Relaxed surfaces of La2NiP (Cmcm)

Miller indices refer to the conventional cell with roughly a = 4.1 Å, b = 23.9 Å, c = 4.2 Å. A slab's termination, or an adsorbate's site, needn't be the most stable one. Unless it was free, the lattice is the bulk crystal's, which may come from another functional.

A (010) slab (4 La, 2 Ni and 2 P atoms), relaxed in LDA with the first 4 atoms held:
8
Lattice="4.0492 0 0 0 4.1559 0 0 0 24.3962" pbc="T T F"
Ni 2.025 1.039 9.889
La 0 3.117 10.794
P 0 3.117 13.648
La 2.025 1.039 13.663
La 0 1.039 7.914
Ni 2.025 3.117 8.72
P 2.025 1.039 16.536
La 0 3.117 16.555

A (111) slab (16 La, 8 Ni and 8 P atoms), relaxed in LDA:
32
Lattice="5.8023 0 0 1.4129 11.6999 0 0 0 25.5681" pbc="T T F"
La 3.534 1.604 8.311
P 3.608 4.458 8.27
La 0.708 4.468 8.371
Ni 0.593 0.865 8.518
P 6.537 7.349 8.53
La 3.638 7.341 8.61
La 6.573 10.172 9.259
Ni 3.642 11.061 9.442
Ni 3.721 0.633 10.866
La 0.744 1.388 11.016
P 0.758 4.242 11.184
La 3.659 4.203 11.216
P 3.669 7.079 11.422
La 6.572 7.082 11.474
La 3.683 9.903 11.901
Ni 6.563 10.712 11.99
Ni 0.803 0.269 13.579
La 3.683 1.078 13.667
La 0.794 3.899 14.094
P 3.697 3.902 14.146
P 6.609 6.739 14.384
La 3.707 6.778 14.352
La 6.622 9.593 14.552
Ni 3.645 10.348 14.702
Ni 5.137 11.62 16.126
La 0.794 0.809 16.309
P 0.829 3.632 17.038
La 3.728 3.64 16.958
Ni 6.773 10.116 17.05
La 0.856 6.513 17.197
P 3.758 6.523 17.298
La 3.832 9.377 17.257

A (101) slab (32 La, 16 Ni and 16 P atoms), relaxed in LDA:
64
Lattice="5.8023 0 0 0 23.2194 0 0 0 25.7906" pbc="T T F"
P 2.095 15.955 7.968
P 4.997 18.874 7.968
La 4.997 15.969 8.07
La 2.096 18.86 8.07
La 2.065 13.117 8.244
La 4.967 21.712 8.244
Ni 4.955 12.442 8.533
Ni 2.054 22.387 8.533
P 0.898 4.367 9.014
P 3.799 7.242 9.014
La 3.801 4.361 9.089
La 0.9 7.249 9.089
La 0.876 1.493 9.483
La 3.777 10.117 9.483
Ni 3.713 0.594 9.575
Ni 0.812 11.016 9.575
Ni 2.293 12.405 10.898
La 2.162 15.954 10.927
P 5.063 16.021 10.893
P 2.162 18.809 10.893
La 5.063 18.876 10.927
Ni 5.194 22.424 10.898
La 5.1 13.169 10.984
La 2.199 21.661 10.984
P 3.824 4.36 11.916
P 0.923 7.25 11.916
La 0.925 4.374 11.967
La 3.826 7.236 11.967
La 3.788 1.508 12.138
La 0.887 10.101 12.138
Ni 0.846 0.708 12.157
Ni 3.747 10.902 12.157
Ni 5.182 12.318 13.634
Ni 2.281 22.511 13.634
La 2.241 13.118 13.653
La 5.142 21.711 13.653
La 5.103 15.983 13.824
La 2.202 18.846 13.824
P 2.204 15.969 13.875
P 5.105 18.86 13.875
La 0.928 1.559 14.806
La 3.829 10.051 14.806
Ni 3.736 0.795 14.893
La 3.866 4.344 14.863
P 0.966 4.411 14.897
P 3.867 7.199 14.897
La 0.965 7.266 14.863
Ni 0.835 10.815 14.893
Ni 2.316 12.204 16.216
Ni 5.217 22.626 16.216
La 5.153 13.103 16.308
La 2.251 21.726 16.308
La 2.227 15.971 16.701
La 5.129 18.858 16.701
P 5.131 15.977 16.776
P 2.229 18.852 16.776
Ni 1.074 0.832 17.257
Ni 3.975 10.777 17.257
La 3.963 1.507 17.546
La 1.062 10.102 17.546
La 1.031 4.36 17.72
La 3.932 7.25 17.72
P 3.933 4.345 17.823
P 1.032 7.265 17.823
